Relaxed surfaces of MgHgSb2 (P21/c)

Miller indices refer to the conventional cell with roughly a = 6.4 Å, b = 8.4 Å, c = 8.6 Å, beta = 90.3°. A slab's termination, or an adsorbate's site, needn't be the most stable one. Unless it was free, the lattice is the bulk crystal's, which may come from another functional.

A (001) slab (8 Hg, 8 Mg and 16 Sb atoms), relaxed in r2SCAN:
32
Lattice="6.441 0 0 0 8.3324 0 0 0 29.7899" pbc="T T F"
Sb 5.496 4.618 7.348
Sb 4.025 0.555 7.432
Hg 6.321 7.193 7.987
Mg 3.443 3.036 8.538
Sb 0.794 3.617 9.344
Sb 2.329 7.595 9.291
Hg 5.775 1.278 9.697
Mg 4.291 5.639 9.834
Mg 2.55 1.002 11.471
Hg 0.288 5.32 11.519
Sb 3.927 3.479 11.771
Sb 5.308 7.79 11.901
Sb 2.169 4.802 13.554
Sb 0.788 0.505 13.729
Hg 5.902 3.01 13.785
Mg 3.411 7.287 14.006
Mg 2.572 3.121 15.784
Hg 0.081 7.176 16.005
Sb 5.196 4.672 16.06
Sb 3.814 0.636 16.236
Sb 0.675 3.624 17.889
Sb 2.057 7.645 18.019
Hg 5.695 1.154 18.271
Mg 3.434 5.168 18.319
Mg 1.692 1.473 19.956
Hg 0.209 5.444 20.093
Sb 5.19 7.783 20.446
Sb 3.654 3.429 20.499
Mg 2.541 7.203 21.252
Hg 6.104 3.027 21.803
Sb 0.487 0.452 22.442
Sb 1.958 4.722 22.358

A (010) slab (8 Hg, 8 Mg and 16 Sb atoms), relaxed in r2SCAN:
32
Lattice="6.441 0 0 0.1829 8.6433 0 0 0 29.049" pbc="T T F"
Sb 2.529 3.668 7.175
Sb 5.43 1.038 7.52
Hg 0.532 5.333 8.024
Sb 1.135 7.998 8.768
Sb 4.212 5.011 9.02
Mg 4.2 7.806 9.056
Mg 2.629 1.826 9.281
Hg 6.139 2.766 9.541
Hg 6.456 7.374 11.272
Mg 2.909 5.456 11.499
Sb 4.002 0.725 11.665
Sb 1 3.313 11.964
Sb 5.526 5.192 12.958
Sb 2.455 7.719 13.161
Mg 3.682 2.95 13.412
Hg 0.162 1.053 13.533
Hg 0.253 5.374 15.516
Mg 3.773 7.271 15.637
Sb 2.364 3.398 15.888
Sb 5.434 0.87 16.091
Sb 1.091 7.635 17.085
Sb 4.093 5.047 17.384
Mg 2.817 1.134 17.55
Hg 6.364 3.052 17.777
Hg 6.23 7.087 19.508
Mg 2.72 6.148 19.768
Sb 4.12 0.69 20.029
Mg 4.108 3.485 19.993
Sb 1.043 3.677 20.281
Hg 0.441 1.011 21.025
Sb 5.522 5.36 21.529
Sb 2.62 7.99 21.874

A (100) slab (8 Hg, 8 Mg and 16 Sb atoms), relaxed in r2SCAN with the first 14 atoms held:
32
Lattice="8.3324 0 0 0 8.6452 0 0 0 25.8167" pbc="T T F"
Hg 3.051 1.047 10.972
Hg 1.115 5.37 10.972
Hg 7.217 3.003 11.537
Hg 5.281 7.326 11.537
Sb 0.537 0.761 12.217
Sb 3.629 5.084 12.217
Sb 4.856 0.656 13.6
Sb 7.643 4.979 13.6
Mg 3.181 2.874 14.081
Mg 0.985 7.196 14.081
Mg 7.347 1.04 14.867
Mg 5.152 5.363 14.867
Sb 0.69 3.257 15.349
Sb 3.477 7.58 15.349
Sb 4.908 0.772 6.814
Sb 7.591 5.095 6.814
Mg 3.085 2.363 8.09
Mg 1.081 6.686 8.09
Mg 6.863 1.457 8.709
Mg 5.635 5.779 8.709
Sb 0.582 3.481 8.767
Sb 3.584 7.803 8.767
Sb 4.75 3.399 10.238
Sb 7.748 7.722 10.238
Sb 4.618 3.206 16.857
Sb 7.88 7.529 16.857
Hg 2.754 1.017 17.276
Hg 1.412 5.34 17.276
Hg 7.081 2.335 17.805
Hg 5.418 6.657 17.805
Sb 0.554 0.591 18.92
Sb 3.612 4.913 18.92

A (10-2) slab (12 Hg, 12 Mg and 24 Sb atoms), relaxed in r2SCAN:
48
Lattice="8.3324 0 0 0 15.3613 0 0 0 23.8605" pbc="T T F"
Sb 3.735 2.773 7.132
Sb 0.432 10.453 7.132
Hg 2.597 5.19 7.75
Hg 1.569 12.871 7.75
Sb 0.278 6.58 8.093
Sb 3.889 14.261 8.093
Mg 1.373 1.87 8.309
Mg 2.793 9.551 8.309
Sb 4.848 7.626 8.716
Sb 7.65 15.306 8.716
Sb 7.658 4.016 8.763
Sb 4.84 11.697 8.763
Mg 5.236 1.446 9.104
Mg 7.262 9.127 9.104
Hg 5.029 4.767 9.382
Hg 7.469 12.447 9.382
Mg 0.861 6.963 10.901
Mg 3.305 14.643 10.901
Hg 1.06 3.604 10.965
Hg 3.106 11.285 10.965
Sb 0.712 0.529 11.112
Sb 3.455 8.209 11.112
Sb 3.611 4.262 11.841
Sb 0.555 11.943 11.841
Sb 4.721 1.675 12.019
Sb 7.777 9.356 12.019
Sb 7.621 5.409 12.749
Sb 4.878 13.089 12.749
Hg 7.272 2.333 12.895
Hg 5.226 10.014 12.895
Mg 5.027 6.655 12.959
Mg 7.471 14.336 12.959
Hg 3.303 1.171 14.478
Hg 0.863 8.851 14.478
Mg 3.096 4.491 14.756
Mg 1.07 12.172 14.756
Sb 0.674 1.921 15.098
Sb 0.682 5.992 15.144
Sb 3.492 9.602 15.098
Sb 3.484 13.673 15.144
Mg 6.959 4.067 15.551
Mg 5.539 11.747 15.551
Sb 4.444 7.037 15.768
Sb 8.055 14.718 15.768
Hg 5.735 0.747 16.111
Hg 6.763 8.427 16.111
Sb 4.598 3.164 16.728
Sb 7.901 10.845 16.728
